Relaxed structures: Pnnm InS(010) on P-3c1 Mg4Nb2O9(0001)

4 cells of InS(010) on 3 of Mg4Nb2O9(0001), with [102] along [1-100]; the film is strained by −0.9% and −2.5% in the plane and +1.2% along its normal. The learned potential PET-MAD placed the film on the substrate, for up to three pairs of terminations. DFT then relaxed up to 6 Å on each side of the interface, with the rest of the substrate held and the rest of the film rigid, and the same atoms of each slab alone.

The interface (40 In, 36 Mg, 18 Nb, 81 O and 40 S atoms), relaxed in r2SCAN+rVV10:
215
Lattice="0 8.899 0 -7.7067 -4.4495 0 0 0 61.44" pbc="T T F"
Mg -5.14 2.964 6.857
Mg -0.002 2.964 6.857
Mg -2.571 7.414 6.857
O -5.865 -1.524 7.207
O -3.459 0.128 7.206
O -6.092 1.386 7.203
O -0.954 1.386 7.203
O -3.296 2.925 7.207
O -6.028 4.578 7.206
O -0.89 4.578 7.206
O -3.523 5.835 7.203
O -0.728 7.375 7.207
Nb -5.139 -0.003 8.021
Nb -2.571 4.447 8.021
Nb -0.002 8.896 8.021
Mg -2.57 1.481 8.592
Mg -5.139 5.93 8.592
Mg -0.001 5.93 8.592
O -6.963 -3.145 9.519
O -4.383 -1.299 9.522
O -6.643 -0.008 9.52
O -1.505 -0.008 9.52
O -4.394 1.305 9.519
O -6.952 3.15 9.522
O -1.814 3.15 9.522
O -4.074 4.442 9.52
O -1.825 5.754 9.519
Mg -2.57 -1.484 10.385
Mg -5.139 2.966 10.385
Mg -0.001 2.966 10.385
Nb -5.138 0 11.029
Nb 0 0 11.029
Nb -2.569 4.449 11.029
O -6.107 -1.422 11.84
O -3.422 -0.128 11.84
O -5.885 1.55 11.84
O -0.747 1.55 11.84
O -3.538 3.028 11.84
O -5.991 4.321 11.84
O -0.853 4.321 11.84
O -3.316 5.999 11.84
O -0.969 7.477 11.84
Mg -5.138 -2.966 12.789
Mg -2.569 1.483 12.789
Mg 0 5.933 12.789
Mg -2.569 -1.483 13.245
Mg -5.138 2.966 13.245
Mg 0 2.966 13.245
O -6.738 -3.028 14.194
O -4.391 -1.55 14.194
O -6.853 0.128 14.194
O -1.716 0.128 14.194
O -4.169 1.422 14.194
O -6.96 2.9 14.194
O -1.822 2.9 14.194
O -4.285 4.578 14.194
O -1.6 5.871 14.194
Nb -5.138 0 14.993
Nb 0 0 14.993
Nb -2.569 4.449 14.993
Mg -5.138 -2.966 15.685
Mg -2.569 1.483 15.685
Mg 0 5.933 15.685
O -5.883 -1.291 16.502
O -3.647 0 16.502
O -5.883 1.291 16.502
O -0.746 1.291 16.502
O -3.314 3.158 16.502
O -6.216 4.449 16.502
O -1.078 4.449 16.502
O -3.314 5.741 16.502
O -0.746 7.608 16.502
Mg -2.569 -1.483 17.319
Mg -5.138 2.966 17.319
Mg 0 2.966 17.319
Nb -5.138 0 18.01
Nb 0 0 18.01
Nb -2.569 4.449 18.01
O -6.96 -2.9 18.81
O -4.169 -1.422 18.81
O -6.853 -0.128 18.81
O -1.716 -0.128 18.81
O -4.391 1.55 18.81
O -6.738 3.028 18.81
O -1.6 3.028 18.81
O -4.285 4.321 18.81
O -1.822 5.999 18.81
Mg -5.138 -2.966 19.759
Mg -2.569 1.483 19.759
Mg 0 5.933 19.759
Mg -2.569 -1.483 20.215
Mg -5.138 2.966 20.215
Mg 0 2.966 20.215
O -5.885 -1.55 21.163
O -3.422 0.128 21.163
O -6.107 1.422 21.163
O -0.969 1.422 21.163
O -3.316 2.9 21.163
O -5.991 4.578 21.163
O -0.853 4.578 21.163
O -3.538 5.871 21.163
O -0.747 7.349 21.163
Nb -5.135 0.001 21.965
Nb -2.565 4.457 21.982
Nb -0.004 8.895 21.976
Mg -5.147 -2.969 22.626
Mg -7.704 1.487 22.63
Mg -2.576 1.489 22.624
O -6.96 -3.133 23.498
O -4.389 -1.313 23.458
O -6.646 -0.003 23.471
O -1.504 0.013 23.47
O -4.392 1.317 23.463
O -1.841 3.142 23.516
O -6.961 3.151 23.488
O -4.076 4.463 23.527
O -1.826 5.757 23.466
Mg -2.568 -1.482 24.396
Mg -5.145 2.97 24.437
Mg -0.011 2.985 24.445
Nb -5.149 -0.013 24.945
Nb -0.021 0.035 24.977
Nb -2.563 4.458 25.004
O -3.454 -0.151 25.7
O -0.848 4.42 25.737
O -6.097 -1.382 25.803
O -5.801 1.523 25.792
O -0.76 1.528 25.844
O -6.054 4.31 25.814
O -3.276 5.976 25.844
O -0.973 7.538 25.779
O -3.489 3.105 25.952
Mg -5.146 -2.969 26.198
Mg -2.614 1.443 26.247
Mg -7.643 1.571 26.199
S -3.199 0.488 28.696
S -7.178 2.469 28.671
S -1.398 3.718 28.698
S -5.165 5.888 28.744
In -4.951 3.451 29.193
In -3.004 6.977 29.274
In -7.084 0.228 29.641
In -1.202 1.508 29.666
In -3.943 2.968 31.826
In -1.997 6.306 31.843
In -7.624 -3.796 31.916
In -5.714 -0.45 31.912
S -5.255 -2.935 32.248
S -7.261 2.631 32.248
S -3.385 0.463 32.252
S -1.542 3.81 32.259
S -6.284 -0.12 34.342
S -0.504 0.992 34.342
S -4.357 3.217 34.342
S -2.431 6.554 34.342
In -2.878 0.137 34.713
In -6.731 2.361 34.713
In -0.951 3.474 34.713
In -4.804 5.698 34.713
In -5.709 -2.753 37.298
In -3.782 0.584 37.298
In -7.636 2.809 37.298
In -1.856 3.921 37.298
S -6.158 -0.27 37.67
S -0.378 0.843 37.67
S -4.231 3.067 37.67
S -2.304 6.404 37.67
S -3.268 0.292 39.757
S -7.121 2.516 39.757
S -1.341 3.629 39.757
S -5.195 5.853 39.757
In -6.672 0.032 40.127
In -0.892 1.145 40.127
In -4.746 3.369 40.127
In -2.819 6.706 40.127
In -7.693 -3.755 42.712
In -5.767 -0.418 42.712
In -3.84 2.919 42.712
In -1.913 6.256 42.712
S -5.32 -2.899 43.08
S -3.393 0.438 43.08
S -7.247 2.663 43.08
S -1.466 3.775 43.08
S -6.284 -0.12 45.167
S -0.504 0.992 45.167
S -4.357 3.217 45.167
S -2.431 6.554 45.167
In -2.878 0.137 45.538
In -6.731 2.361 45.538
In -0.951 3.474 45.538
In -4.804 5.698 45.538
In -5.709 -2.753 48.122
In -3.782 0.584 48.122
In -7.636 2.809 48.122
In -1.856 3.921 48.122
S -6.158 -0.27 48.495
S -0.378 0.843 48.495
S -4.231 3.067 48.495
S -2.304 6.404 48.495
S -3.266 0.289 50.6
S -7.12 2.514 50.6
S -1.34 3.626 50.6
S -5.193 5.851 50.6
In -6.672 0.032 50.946
In -0.891 1.144 50.946
In -4.745 3.369 50.946
In -2.818 6.706 50.946
In -7.449 -3.981 53.373
In -5.522 -0.644 53.373
In -3.595 2.694 53.373
In -1.669 6.031 53.373
S -5.527 -2.863 54.371
S -3.6 0.474 54.371
S -7.453 2.699 54.371
S -1.673 3.812 54.371

The strained slab of Pnnm InS(010) alone (40 In and 40 S atoms), relaxed in r2SCAN+rVV10:
80
Lattice="0 8.899 0 -7.7067 -4.4495 0 0 0 40.32" pbc="T T F"
S -3.122 0.287 7.193
S -6.975 2.512 7.193
S -1.195 3.624 7.193
S -5.049 5.849 7.193
In -7.026 0.316 8.229
In -1.246 1.428 8.229
In -5.099 3.654 8.228
In -3.173 6.99 8.228
In -5.837 -0.361 10.628
In -0.057 0.751 10.628
In -3.91 2.976 10.628
In -1.984 6.313 10.628
S -5.383 -2.848 10.981
S -3.457 0.489 10.982
S -7.31 2.714 10.981
S -1.53 3.826 10.981
S -6.348 -0.063 13.081
S -0.568 1.049 13.081
S -4.421 3.274 13.081
S -2.494 6.611 13.081
In -2.941 0.194 13.452
In -6.795 2.418 13.452
In -1.015 3.531 13.452
In -4.868 5.755 13.452
In -5.773 -2.696 16.037
In -3.846 0.641 16.037
In -7.7 2.866 16.037
In -1.919 3.978 16.037
S -6.221 -0.213 16.409
S -0.441 0.9 16.409
S -4.295 3.124 16.409
S -2.368 6.461 16.409
S -5.258 -2.989 18.496
S -3.332 0.349 18.496
S -7.185 2.573 18.496
S -1.405 3.686 18.496
In -6.736 0.089 18.867
In -0.956 1.202 18.867
In -4.809 3.426 18.867
In -2.883 6.763 18.867
In -5.83 -0.361 21.451
In -0.05 0.751 21.451
In -3.904 2.976 21.451
In -1.977 6.313 21.451
S -5.384 -2.842 21.819
S -3.457 0.495 21.819
S -7.31 2.72 21.819
S -1.53 3.832 21.819
S -6.348 -0.063 23.906
S -0.568 1.049 23.906
S -4.421 3.274 23.906
S -2.494 6.611 23.906
In -2.941 0.194 24.277
In -6.795 2.418 24.277
In -1.015 3.531 24.277
In -4.868 5.755 24.277
In -5.773 -2.696 26.862
In -3.846 0.641 26.862
In -7.7 2.866 26.862
In -1.919 3.978 26.862
S -6.221 -0.213 27.234
S -0.441 0.9 27.234
S -4.295 3.124 27.234
S -2.368 6.461 27.234
S -5.257 -2.991 29.339
S -3.33 0.346 29.339
S -7.183 2.571 29.339
S -1.403 3.683 29.339
In -6.735 0.089 29.686
In -0.955 1.202 29.686
In -4.809 3.426 29.686
In -2.882 6.763 29.686
In -7.512 -3.924 32.112
In -5.586 -0.587 32.112
In -3.659 2.751 32.112
In -1.732 6.088 32.112
S -5.591 -2.806 33.111
S -3.664 0.531 33.111
S -7.517 2.756 33.111
S -1.737 3.869 33.111
